Relaxed point defects in CaMgTi2O6 (R3)

Each is one defect in a periodic cell, named by the atoms that it adds and removes. Nearby atoms may have rearranged, and its site needn't be the most stable one. Unless it was free, the lattice is the bulk crystal's, which may come from another functional.

One interstitial Al atom (AlCa8Mg8O48Ti16, charge +3), relaxed in r2SCAN:
81
Lattice="-5.1827 -8.9766 0 -10.3653 0 0 -5.1827 -2.9922 -9.5198" pbc="T T T"
Ca -15.542 -2.996 -9.513
Ca -15.572 -11.868 -9.431
Ca -13.034 -7.557 -9.427
Ca -18.031 -7.517 -9.428
O -11.384 -10.055 -8.783
O -16.614 -9.989 -8.804
O -14.137 -9.401 -8.801
O -8.939 -9.275 -8.776
O -15.882 -7.547 -8.801
O -10.822 -7.42 -8.825
O -8.891 -5.674 -8.823
O -13.921 -5.577 -8.778
O -11.371 -4.876 -8.824
O -6.331 -4.837 -8.778
O -13.368 -3.071 -8.781
O -8.231 -3.111 -8.775
Ti -12.981 -10.5 -7.88
Ti -18.142 -10.437 -7.878
Ti -15.508 -5.999 -7.877
Ti -10.363 -5.986 -7.454
Ti -10.401 -9.02 -7.378
Ti -7.724 -4.502 -7.379
Ti -12.976 -4.443 -7.377
Ti -15.547 -8.981 -7.33
O -14.601 -10.443 -6.561
O -9.431 -10.404 -6.573
O -17.288 -9.067 -6.56
O -12.119 -9.08 -6.582
O -14.754 -7.431 -6.559
O -6.808 -5.959 -6.584
O -14.658 -4.585 -6.57
O -7.007 -2.972 -6.573
O -12.167 -2.924 -6.583
O -9.63 -7.439 -6.483
O -11.987 -5.898 -6.483
O -9.477 -4.627 -6.479
Mg -5.183 -2.993 -5.738
Mg -12.95 -7.482 -5.542
Mg -7.775 -7.478 -5.544
Mg -10.369 -2.998 -5.543
Ca -18.109 -10.451 -4.776
Ca -12.991 -10.469 -4.778
Ca -15.539 -6.022 -4.777
Ca -10.355 -5.981 -4.482
O -6.21 -4.11 -4.07
O -3.698 -3.326 -4.067
O -5.634 -1.54 -4.068
O -13.961 -8.569 -4.004
O -8.789 -8.606 -3.966
O -11.503 -7.82 -3.998
O -6.326 -7.82 -4.003
O -8.189 -6.056 -3.999
O -13.42 -6.038 -3.96
O -11.387 -4.077 -3.998
O -8.883 -3.32 -3.963
O -10.792 -1.578 -4.005
Ti -15.541 -8.981 -3.108
Ti -10.395 -8.929 -3.05
Ti -12.901 -4.482 -3.045
Ti -7.789 -4.54 -3.045
Ti -5.181 -2.99 -2.968
Ti -12.998 -7.481 -2.56
Ti -7.755 -7.523 -2.561
Ti -10.343 -2.965 -2.559
O -12.007 -8.909 -1.772
O -6.814 -8.944 -1.776
O -14.699 -7.581 -1.774
O -9.533 -7.607 -1.794
O -7.012 -5.952 -1.769
O -12.184 -5.897 -1.794
O -9.376 -4.458 -1.795
O -12.073 -3.1 -1.766
O -9.577 -1.439 -1.776
O -4.278 -4.254 -1.637
O -6.722 -3.147 -1.635
O -4.541 -1.587 -1.636
Mg -10.364 -5.986 -0.822
Mg -5.185 -5.988 -0.82
Mg -7.773 -1.495 -0.821
Mg -2.585 -1.5 -0.819
Al -5.178 -2.998 -0.461

One interstitial Al atom (AlCa8Mg8O48Ti16, charge +1, atomic moments summing to 1.8 μB), loosely relaxed in r2SCAN:
81
Lattice="-5.1827 -8.9766 0 -10.3653 0 0 -5.1827 -2.9922 -9.5198" pbc="T T T"
Ca -20.714 -11.965 -9.513
Ca -15.581 -11.869 -9.449
Ca -13.033 -7.572 -9.411
Ca -18.026 -7.54 -9.446
O -11.395 -10.069 -8.784
O -16.616 -9.991 -8.81
O -14.141 -9.414 -8.79
O -8.94 -9.288 -8.79
O -15.882 -7.547 -8.808
O -10.83 -7.446 -8.831
O -8.859 -5.676 -8.837
O -13.907 -5.586 -8.787
O -11.36 -4.866 -8.829
O -6.298 -4.82 -8.794
O -13.363 -3.074 -8.796
O -8.253 -3.122 -8.778
Ti -18.146 -10.453 -7.884
Ti -12.968 -10.539 -7.854
Ti -15.516 -5.973 -7.9
Ti -10.308 -5.973 -7.451
Ti -10.4 -9.001 -7.381
Ti -7.792 -4.559 -7.384
Ti -12.956 -4.469 -7.365
Ti -15.537 -8.977 -7.339
O -9.428 -10.409 -6.591
O -17.286 -9.054 -6.57
O -12.129 -9.077 -6.579
O -14.737 -7.437 -6.57
O -6.803 -5.984 -6.591
O -14.669 -4.59 -6.596
O -7.01 -2.958 -6.578
O -12.16 -2.906 -6.598
O -14.608 -10.434 -6.546
O -9.608 -7.47 -6.472
O -12.018 -5.889 -6.472
O -9.505 -4.56 -6.412
Mg -5.184 -2.99 -5.717
Mg -12.942 -7.478 -5.544
Mg -7.781 -7.474 -5.53
Mg -10.383 -2.977 -5.522
Ca -12.981 -10.465 -4.777
Ca -18.101 -10.44 -4.801
Ca -15.53 -6.035 -4.809
Ca -10.393 -5.932 -4.527
O -3.681 -3.296 -4.205
O -6.188 -4.161 -4.055
O -5.648 -1.531 -4.07
O -13.964 -8.565 -4.013
O -8.779 -8.619 -3.96
O -11.5 -7.802 -4.003
O -6.325 -7.805 -3.998
O -8.223 -6.054 -3.977
O -11.365 -4.032 -3.967
O -10.793 -1.554 -4.01
O -13.444 -6.029 -3.945
O -8.854 -3.295 -3.931
Ti -15.532 -8.974 -3.102
Ti -10.411 -8.966 -3.077
Ti -7.765 -4.523 -3.035
Ti -12.991 -4.425 -3.028
Ti -5.108 -3.037 -2.952
Ti -7.773 -7.52 -2.559
Ti -12.98 -7.449 -2.56
Ti -10.365 -2.989 -2.562
O -12.009 -8.921 -1.787
O -6.813 -8.934 -1.767
O -14.694 -7.573 -1.768
O -9.528 -7.617 -1.784
O -7.018 -5.959 -1.755
O -12.149 -5.924 -1.795
O -9.385 -4.454 -1.777
O -12.095 -3.083 -1.751
O -9.586 -1.428 -1.78
O -4.256 -4.286 -1.59
O -6.753 -3.165 -1.612
O -4.525 -1.591 -1.626
Mg -10.351 -5.996 -0.823
Mg -5.196 -5.999 -0.803
Mg -7.776 -1.509 -0.83
Mg -2.583 -1.488 -0.807
Al -5.199 -3.008 -0.458

One interstitial Al atom (AlCa8Mg8O48Ti16, charge +2, atomic moments summing to 0.9 μB), loosely relaxed in r2SCAN:
81
Lattice="-5.1827 -8.9766 0 -10.3653 0 0 -5.1827 -2.9922 -9.5198" pbc="T T T"
Ca -5.176 -2.992 -9.503
Ca -15.569 -11.866 -9.427
Ca -13.031 -7.559 -9.42
Ca -18.034 -7.521 -9.422
O -11.388 -10.061 -8.789
O -16.614 -9.991 -8.805
O -14.138 -9.399 -8.8
O -8.937 -9.284 -8.783
O -15.887 -7.546 -8.802
O -10.825 -7.441 -8.841
O -8.865 -5.666 -8.835
O -13.922 -5.581 -8.782
O -11.384 -4.858 -8.84
O -6.318 -4.831 -8.787
O -13.375 -3.068 -8.784
O -8.229 -3.109 -8.781
Ti -12.969 -10.504 -7.876
Ti -18.148 -10.449 -7.877
Ti -15.514 -5.985 -7.881
Ti -10.359 -5.986 -7.471
Ti -10.393 -8.999 -7.371
Ti -12.962 -4.461 -7.366
Ti -7.752 -4.51 -7.374
Ti -15.547 -8.98 -7.336
O -14.605 -10.438 -6.557
O -9.426 -10.41 -6.573
O -17.284 -9.065 -6.559
O -12.128 -9.085 -6.579
O -14.755 -7.434 -6.559
O -6.803 -5.964 -6.582
O -14.665 -4.586 -6.57
O -7.007 -2.965 -6.574
O -12.167 -2.915 -6.578
O -9.602 -7.468 -6.476
O -12.028 -5.905 -6.475
O -9.469 -4.585 -6.465
Mg -5.185 -2.993 -5.727
Mg -12.953 -7.487 -5.547
Mg -7.771 -7.479 -5.547
Mg -10.37 -2.992 -5.544
Ca -18.111 -10.452 -4.79
Ca -12.988 -10.468 -4.788
Ca -15.537 -6.022 -4.791
Ca -10.361 -5.982 -4.578
O -6.211 -4.124 -4.073
O -3.689 -3.325 -4.074
O -5.641 -1.536 -4.072
O -13.961 -8.573 -4.004
O -8.784 -8.617 -3.955
O -11.502 -7.814 -3.995
O -6.324 -7.814 -4.002
O -8.206 -6.06 -3.993
O -13.426 -6.038 -3.952
O -11.375 -4.084 -3.99
O -8.876 -3.307 -3.95
O -10.8 -1.577 -4.001
Ti -15.543 -8.979 -3.107
Ti -10.397 -8.94 -3.054
Ti -12.903 -4.477 -3.048
Ti -7.783 -4.539 -3.049
Ti -5.181 -2.996 -2.953
Ti -12.992 -7.476 -2.559
Ti -7.763 -7.52 -2.558
Ti -10.339 -2.969 -2.555
O -12.006 -8.911 -1.772
O -6.812 -8.942 -1.775
O -14.7 -7.58 -1.775
O -9.529 -7.608 -1.784
O -7.011 -5.951 -1.77
O -12.186 -5.901 -1.786
O -9.377 -4.453 -1.783
O -12.075 -3.101 -1.765
O -9.577 -1.435 -1.774
O -4.273 -4.255 -1.632
O -6.727 -3.146 -1.633
O -4.537 -1.585 -1.632
Mg -10.363 -5.986 -0.821
Mg -5.187 -5.99 -0.81
Mg -7.772 -1.494 -0.81
Mg -2.58 -1.498 -0.81
Al -5.179 -2.995 -0.444

One interstitial H atom (Ca8HMg8O48Ti16, charge +1), loosely relaxed in r2SCAN:
81
Lattice="-5.1827 -8.9766 0 -10.3653 0 0 -5.1827 -2.9922 -9.5198" pbc="T T T"
Ca -12.945 -7.542 -9.511
Ca -7.767 -7.457 -9.487
Ca -10.167 -3.07 -9.39
O -16.599 -10.205 -8.889
O -11.358 -10.024 -8.781
O -14.101 -9.355 -8.788
O -8.896 -9.291 -8.775
O -15.988 -7.61 -8.774
O -10.798 -7.522 -8.781
O -8.787 -5.54 -8.795
O -6.277 -4.872 -8.804
O -8.054 -3.068 -8.794
O -13.922 -5.658 -8.746
O -11.499 -4.769 -8.735
O -13.501 -3.097 -8.73
Ti -18.149 -10.5 -7.88
Ti -12.912 -10.464 -7.851
Ti -15.524 -6.012 -7.881
Ti -10.361 -5.971 -7.867
Ti -15.532 -8.996 -7.358
Ti -10.341 -8.969 -7.339
Ti -12.96 -4.502 -7.302
Ti -7.741 -4.493 -7.34
O -14.58 -10.46 -6.581
O -17.268 -9.104 -6.604
O -9.58 -7.412 -6.555
O -6.808 -5.954 -6.571
O -9.47 -4.578 -6.556
O -9.406 -10.405 -6.533
O -12.08 -9.085 -6.544
O -14.774 -7.485 -6.544
O -11.979 -5.936 -6.521
O -14.692 -4.633 -6.53
O -12.191 -2.945 -6.541
O -6.971 -2.943 -6.536
Mg -12.949 -7.492 -5.598
Mg -7.764 -7.489 -5.606
Mg -10.359 -3.004 -5.578
Mg -5.16 -2.987 -5.554
Ca -18.091 -10.441 -4.78
Ca -5.233 -5.996 -4.769
Ca -7.781 -1.51 -4.767
Ca -10.335 -5.992 -4.747
O -13.95 -8.586 -4.025
O -8.797 -8.58 -4.048
O -6.326 -7.848 -4.048
O -8.182 -6.062 -4.025
O -13.458 -6.014 -4.024
O -11.36 -4.104 -4.02
O -6.163 -4.082 -3.995
O -8.894 -3.329 -4.01
O -3.707 -3.243 -4.008
O -10.779 -1.586 -4.031
O -11.512 -7.781 -3.937
O -5.683 -1.536 -3.942
Ti -15.54 -9 -3.124
Ti -10.302 -8.94 -3.094
Ti -7.751 -4.491 -3.109
Ti -12.948 -4.393 -3.102
Ti -13.057 -7.328 -2.689
Ti -7.742 -7.472 -2.588
Ti -10.329 -3.006 -2.582
Ti -5.205 -2.959 -2.553
O -6.808 -8.94 -1.826
O -14.715 -7.551 -1.819
O -9.474 -7.597 -1.785
O -12.21 -5.91 -1.792
O -6.978 -5.94 -1.797
O -9.395 -4.452 -1.792
O -4.213 -4.39 -1.784
O -12.083 -3.102 -1.802
O -6.915 -3.091 -1.761
O -9.588 -1.448 -1.786
O -4.415 -1.4 -1.768
O -12.058 -8.813 -1.567
H -12.072 -8.19 -0.792
Mg -10.369 -6.007 -0.819
Mg -5.16 -5.948 -0.806
Mg -2.551 -1.514 -0.836
Mg -7.806 -1.535 -0.732
Ca -5.247 -8.956 -0.002

One interstitial H atom (Ca8HMg8O48Ti16, charge -1), loosely relaxed in r2SCAN:
81
Lattice="-5.1827 -8.9766 0 -10.3653 0 0 -5.1827 -2.9922 -9.5198" pbc="T T T"
O -16.599 -10.08 -8.775
O -14.112 -9.361 -8.772
O -15.974 -7.561 -8.772
O -11.386 -10.15 -8.748
O -8.942 -9.312 -8.749
O -10.942 -7.674 -8.745
O -8.641 -5.657 -8.743
O -13.953 -5.602 -8.748
O -6.275 -4.803 -8.746
O -11.542 -4.67 -8.742
O -13.472 -3.06 -8.739
O -8.225 -3.107 -8.75
Ti -10.377 -6.001 -8.138
Ti -18.177 -10.49 -7.844
Ti -12.953 -10.518 -7.842
Ti -15.54 -5.98 -7.845
Ti -15.562 -8.999 -7.335
Ti -10.387 -8.986 -7.298
Ti -12.958 -4.506 -7.297
Ti -7.791 -4.523 -7.298
O -9.581 -7.444 -6.61
O -12.015 -5.972 -6.608
O -9.529 -4.595 -6.607
O -14.614 -10.44 -6.538
O -9.422 -10.436 -6.501
O -17.285 -9.094 -6.538
O -12.117 -9.119 -6.516
O -14.783 -7.461 -6.538
O -6.807 -5.949 -6.514
O -14.696 -4.619 -6.5
O -7.015 -2.959 -6.503
O -12.212 -2.942 -6.513
Mg -12.964 -7.496 -5.577
Mg -7.789 -7.497 -5.579
Mg -10.378 -3.015 -5.577
Mg -5.194 -3.011 -5.472
Ca -10.374 -6.007 -4.858
Ca -15.553 -6.022 -4.727
Ca -7.8 -1.51 -4.73
Ca -2.593 -1.503 -4.727
O -13.98 -8.594 -4.018
O -8.805 -8.597 -4.045
O -11.507 -7.804 -4.021
O -6.335 -7.831 -4.018
O -13.406 -6.069 -4.042
O -8.253 -6.082 -4.018
O -11.366 -4.13 -4.022
O -8.915 -3.344 -4.041
O -10.818 -1.591 -4.016
O -6.163 -4.149 -3.941
O -3.724 -3.286 -3.939
O -5.692 -1.603 -3.937
Ti -15.559 -8.997 -3.104
Ti -10.37 -9.01 -3.123
Ti -12.981 -4.504 -3.123
Ti -7.771 -4.491 -3.122
Ti -12.956 -7.499 -2.588
Ti -7.801 -7.487 -2.59
Ti -10.382 -3.029 -2.588
Ti -5.193 -3.011 -2.338
O -12.01 -8.929 -1.779
O -6.824 -8.934 -1.793
O -14.694 -7.614 -1.789
O -9.513 -7.578 -1.797
O -12.178 -5.97 -1.796
O -7.028 -5.958 -1.78
O -4.194 -4.582 -1.807
O -9.446 -4.464 -1.794
O -12.094 -3.128 -1.779
O -7.054 -3.094 -1.803
O -9.617 -1.464 -1.789
O -4.33 -1.36 -1.808
Mg -10.38 -6.003 -0.823
Mg -5.216 -6.032 -0.785
Mg -7.803 -1.484 -0.781
Mg -2.564 -1.518 -0.784
H -5.189 -3.006 -0.553
Ca -10.335 -8.922 -0.014
Ca -12.923 -4.575 -0.012
Ca -7.865 -4.522 -0.012
Ca -0.014 -0.016 -0.003

One interstitial H atom (Ca8HMg8O48Ti16, atomic moments summing to 0.9 μB), loosely relaxed in r2SCAN:
81
Lattice="-5.1827 -8.9766 0 -10.3653 0 0 -5.1827 -2.9922 -9.5198" pbc="T T T"
Ca -18.113 -7.456 -9.518
Ca -10.18 -3.058 -9.408
O -16.581 -10.19 -8.851
O -11.342 -10.045 -8.77
O -14.086 -9.35 -8.786
O -8.888 -9.278 -8.757
O -15.981 -7.605 -8.772
O -10.811 -7.532 -8.778
O -13.927 -5.645 -8.757
O -8.78 -5.551 -8.793
O -6.278 -4.863 -8.791
O -8.067 -3.07 -8.788
O -11.495 -4.769 -8.749
O -13.489 -3.085 -8.73
Ti -18.145 -10.492 -7.863
Ti -15.52 -6.012 -7.876
Ti -10.362 -5.976 -7.875
Ti -12.907 -10.464 -7.849
Ti -15.535 -9 -7.357
Ti -10.338 -8.969 -7.33
Ti -12.959 -4.499 -7.311
Ti -7.741 -4.498 -7.336
O -14.58 -10.464 -6.583
O -17.264 -9.11 -6.583
O -14.773 -7.479 -6.553
O -9.578 -7.414 -6.552
O -6.809 -5.957 -6.562
O -11.971 -5.938 -6.552
O -9.476 -4.578 -6.564
O -9.405 -10.406 -6.522
O -12.084 -9.084 -6.544
O -14.691 -4.624 -6.541
O -12.19 -2.948 -6.538
O -6.973 -2.944 -6.534
Mg -12.948 -7.481 -5.591
Mg -7.766 -7.498 -5.584
Mg -10.361 -3.008 -5.558
Mg -5.162 -2.993 -5.531
Ca -5.215 -5.999 -4.762
Ca -7.788 -1.501 -4.755
Ca -10.354 -5.98 -4.742
Ca -12.917 -1.504 -4.735
O -13.428 -6.023 -4.146
O -13.965 -8.598 -4.04
O -8.794 -8.597 -4.044
O -11.491 -7.779 -3.957
O -6.336 -7.834 -4.045
O -8.206 -6.063 -4.013
O -11.352 -4.103 -4.012
O -6.174 -4.097 -4.007
O -8.887 -3.327 -4.026
O -3.745 -3.242 -3.979
O -10.784 -1.586 -4.033
O -5.699 -1.533 -3.939
Ti -15.524 -8.994 -3.121
Ti -10.317 -8.929 -3.098
Ti -12.96 -4.497 -3.07
Ti -7.759 -4.475 -3.11
Ti -13.083 -7.289 -2.7
Ti -7.737 -7.471 -2.591
Ti -10.366 -3.008 -2.587
Ti -5.171 -2.966 -2.569
O -6.815 -8.942 -1.82
O -9.473 -7.6 -1.782
O -14.756 -7.546 -1.817
O -12.143 -5.859 -1.765
O -6.986 -5.942 -1.787
O -9.388 -4.439 -1.786
O -4.221 -4.418 -1.77
O -12.081 -3.06 -1.8
O -6.914 -3.098 -1.773
O -9.58 -1.441 -1.796
O -4.416 -1.405 -1.759
O -12.049 -8.826 -1.572
H -12.09 -8.187 -0.82
Mg -10.353 -5.998 -0.827
Mg -5.167 -5.957 -0.8
Mg -7.795 -1.536 -0.76
Mg -2.559 -1.506 -0.836
Ca -5.232 -8.968 -0.02
Ca -7.767 -4.534 -0.004

One interstitial Cu atom (Ca8CuMg8O48Ti16, charge +3, atomic moments summing to 1.9 μB), loosely relaxed in r2SCAN:
81
Lattice="-5.1827 -8.9766 0 -10.3653 0 0 -5.1827 -2.9922 -9.5198" pbc="T T T"
Ca -15.544 -11.857 -9.461
Ca -18.036 -7.539 -9.461
Ca -13.05 -7.544 -9.46
Ca -5.181 -2.993 -9.501
O -11.381 -10.057 -8.772
O -16.615 -9.997 -8.809
O -14.133 -9.398 -8.808
O -8.945 -9.271 -8.754
O -15.89 -7.547 -8.805
O -10.868 -7.447 -8.786
O -8.844 -5.695 -8.786
O -13.914 -5.576 -8.757
O -11.376 -4.815 -8.785
O -6.327 -4.832 -8.768
O -13.381 -3.072 -8.767
O -8.224 -3.116 -8.755
Ti -12.981 -10.489 -7.871
Ti -18.134 -10.445 -7.872
Ti -15.516 -6.001 -7.873
Ti -10.359 -5.986 -7.482
Ti -15.548 -8.98 -7.334
Ti -10.389 -9.038 -7.346
Ti -7.713 -4.485 -7.343
Ti -12.991 -4.445 -7.345
O -14.599 -10.438 -6.561
O -9.425 -10.415 -6.552
O -17.283 -9.068 -6.558
O -12.121 -9.089 -6.57
O -14.757 -7.433 -6.559
O -6.796 -5.954 -6.568
O -14.667 -4.588 -6.55
O -6.999 -2.961 -6.552
O -12.173 -2.917 -6.571
O -9.637 -7.442 -6.481
O -11.983 -5.891 -6.481
O -9.468 -4.631 -6.477
Mg -5.181 -2.996 -5.695
Mg -12.952 -7.485 -5.554
Mg -7.773 -7.478 -5.55
Mg -10.364 -2.994 -5.55
Ca -18.107 -10.453 -4.765
Ca -12.988 -10.459 -4.764
Ca -15.532 -6.029 -4.763
Ca -10.369 -5.993 -4.516
O -6.204 -4.117 -4.065
O -3.702 -3.33 -4.065
O -5.631 -1.553 -4.065
O -13.972 -8.562 -4.004
O -8.787 -8.604 -3.978
O -11.512 -7.835 -4.016
O -6.331 -7.818 -3.998
O -8.202 -6.061 -4.017
O -13.403 -6.044 -3.979
O -11.38 -4.073 -4.019
O -8.886 -3.313 -3.976
O -10.792 -1.573 -3.999
Ti -15.544 -8.976 -3.1
Ti -10.393 -8.933 -3.073
Ti -12.89 -4.482 -3.077
Ti -7.799 -4.548 -3.078
Ti -5.187 -3 -2.933
Ti -12.995 -7.48 -2.565
Ti -7.757 -7.523 -2.564
Ti -10.339 -2.96 -2.565
O -11.998 -8.909 -1.778
O -6.816 -8.936 -1.765
O -14.694 -7.581 -1.767
O -9.534 -7.597 -1.809
O -12.177 -5.902 -1.808
O -7.019 -5.942 -1.779
O -9.384 -4.459 -1.81
O -12.077 -3.108 -1.779
O -9.584 -1.438 -1.766
O -4.281 -4.33 -1.691
O -6.791 -3.104 -1.694
O -4.472 -1.544 -1.696
Mg -10.365 -5.986 -0.835
Mg -5.203 -6.002 -0.806
Mg -7.775 -1.469 -0.804
Mg -2.564 -1.508 -0.805
Cu -5.181 -2.994 -0.474

One interstitial Cu atom (Ca8CuMg8O48Ti16, atomic moments summing to 0.9 μB), loosely relaxed in r2SCAN:
81
Lattice="-5.1827 -8.9766 0 -10.3653 0 0 -5.1827 -2.9922 -9.5198" pbc="T T T"
Ca -7.799 -7.516 -9.379
O -16.573 -10.069 -8.751
O -11.402 -10.116 -8.751
O -14.109 -9.284 -8.754
O -8.948 -9.348 -8.755
O -10.842 -7.589 -8.754
O -14.011 -5.586 -8.844
O -11.49 -4.853 -8.839
O -13.393 -3.062 -8.834
O -16.009 -7.543 -8.746
O -8.793 -5.605 -8.747
O -6.342 -4.769 -8.725
O -8.296 -3.07 -8.739
Ti -12.994 -10.478 -7.853
Ti -10.375 -6.021 -7.852
Ti -18.148 -10.489 -7.843
Ti -15.59 -5.967 -7.835
Ti -12.961 -4.542 -7.57
Ti -15.57 -8.965 -7.322
Ti -10.401 -9.01 -7.323
Ti -7.819 -4.483 -7.314
O -17.32 -9.058 -6.559
O -9.604 -7.443 -6.559
O -12.018 -5.969 -6.596
O -12.189 -2.94 -6.563
O -14.621 -10.406 -6.529
O -9.429 -10.445 -6.523
O -12.12 -9.097 -6.529
O -14.795 -7.412 -6.531
O -6.848 -5.945 -6.546
O -14.722 -4.595 -6.542
O -9.546 -4.615 -6.526
O -7.063 -2.935 -6.515
Mg -12.976 -7.482 -5.562
Mg -7.813 -7.468 -5.56
Mg -10.373 -2.989 -5.556
Mg -5.273 -2.967 -5.542
Cu -13.153 -4.289 -5.272
Ca -13.008 -10.441 -4.728
Ca -7.795 -10.367 -4.72
Ca -5.244 -6.072 -4.694
Ca -10.356 -6.004 -4.722
O -14.028 -8.566 -4.022
O -8.86 -8.537 -4.02
O -6.393 -7.873 -4.018
O -11.55 -7.786 -4.027
O -8.209 -6.052 -4.021
O -13.453 -6.032 -3.97
O -11.368 -4.127 -3.974
O -6.141 -4.123 -4.002
O -8.887 -3.317 -4.019
O -10.849 -1.601 -4.017
O -5.691 -1.562 -3.997
O -3.685 -3.199 -3.869
Ti -15.585 -9.02 -3.091
Ti -10.432 -8.962 -3.104
Ti -7.758 -4.477 -3.117
Ti -12.939 -4.485 -2.808
Ti -13.036 -7.462 -2.592
Ti -7.815 -7.486 -2.567
Ti -10.4 -3.053 -2.58
Ti -5.176 -2.975 -2.544
O -12.047 -8.923 -1.818
O -6.866 -8.939 -1.776
O -14.751 -7.588 -1.784
O -9.545 -7.572 -1.778
O -7.017 -5.948 -1.783
O -9.405 -4.459 -1.786
O -6.94 -3.108 -1.798
O -9.618 -1.431 -1.819
O -4.451 -1.41 -1.757
O -12.208 -5.953 -1.704
O -4.267 -4.425 -1.694
O -12.089 -3.094 -1.655
Mg -7.81 -1.5 -0.917
Mg -10.376 -5.976 -0.78
Mg -5.214 -5.999 -0.781
Mg -2.633 -1.494 -0.764
Ca -10.421 -8.963 -0.01
Ca -7.787 -4.493 -0.01
Ca -0.006 -0.006 -0.009
